Relaxed structures: In0.5625Ga0.4375As/In0.25Al0.25Ga0.5As on InP(001)

Each layer is strained to the substrate's lattice, and an alloy is one quasirandom cell.

A superlattice of the two layers (Al6As48Ga23In19), relaxed in r2SCAN:
96
Lattice="8.3226 0 0 0 8.3226 0 0 0 34.6374" pbc="T T T"
In 8.291 4.153 0.745
In 4.199 0.015 0.803
In 8.283 0.013 0.802
Ga 4.205 4.158 0.796
As 2.167 4.238 2.176
As 6.167 4.135 2.291
As 2.079 8.235 2.331
As 6.241 0.027 2.447
In 2.094 2.131 3.741
Ga 2.096 6.181 3.681
Ga 6.231 6.19 3.696
Ga 6.23 2.137 3.756
As 0.002 6.138 5.05
As 4.162 6.149 5.069
As 4.267 2.176 5.211
As 8.219 2.183 5.19
Ga 4.195 4.207 6.584
Ga 8.288 4.205 6.581
In 4.196 8.281 6.602
In 8.282 8.281 6.604
As 2.082 4.172 7.897
As 6.241 4.27 8.015
As 2.088 0.009 8.109
As 6.227 8.218 8.225
In 6.225 2.142 9.591
In 2.103 2.155 9.584
In 2.101 6.185 9.576
Ga 6.229 6.182 9.579
As 8.219 6.21 10.997
As 0.005 2.094 11.129
As 4.271 6.133 11.076
As 4.163 2.192 11.209
Ga 4.201 4.209 12.613
In 8.288 4.2 12.65
In 4.196 8.28 12.611
In 8.279 8.268 12.611
As 2.195 4.28 14.038
As 6.128 4.175 14.149
As 2.075 8.194 14.14
As 6.238 8.31 14.253
In 2.109 2.108 15.513
Ga 6.199 2.115 15.535
Ga 2.117 6.2 15.568
Ga 6.204 6.207 15.581
As 8.213 2.191 16.923
As 8.321 6.125 16.901
As 4.258 2.076 17.02
As 4.16 6.238 17.002
Ga 4.196 0.004 18.373
Ga 4.191 4.15 18.367
Ga 8.277 4.153 18.388
In 8.275 8.321 18.361
As 2.093 4.065 19.689
As 2.18 0.094 19.754
As 6.213 4.174 19.818
As 6.127 8.306 19.89
Ga 2.137 2.095 21.176
Al 6.193 2.095 21.195
In 2.138 6.224 21.183
Al 6.182 6.225 21.226
As 0.005 2.079 22.45
As 8.232 6.243 22.542
As 4.162 2.09 22.657
As 4.247 6.235 22.752
Al 4.172 0.018 24.085
In 8.311 0.024 24.069
Ga 4.169 4.142 24.079
In 8.309 4.137 24.065
As 2.174 0.002 25.539
As 2.181 4.16 25.522
As 6.135 4.151 25.545
As 6.145 0.009 25.563
Ga 2.133 2.092 26.895
Ga 6.195 2.092 26.897
Ga 2.134 6.231 26.901
Al 6.198 6.229 26.902
As 8.315 2.157 28.174
As 0.003 6.159 28.198
As 4.173 2.08 28.313
As 4.165 6.247 28.336
Ga 8.31 4.14 29.628
Ga 4.171 0.021 29.694
In 8.302 0.013 29.69
Ga 4.172 4.147 29.68
As 2.072 4.076 30.995
As 2.185 0.096 31.114
As 6.251 4.155 31.062
As 6.127 0.006 31.186
Ga 2.122 2.123 32.498
Al 6.217 2.114 32.496
In 2.122 6.212 32.518
Al 6.21 6.21 32.472
As 0.004 2.069 33.8
As 4.173 2.193 33.927
As 8.206 6.26 33.864
As 4.289 6.139 33.992
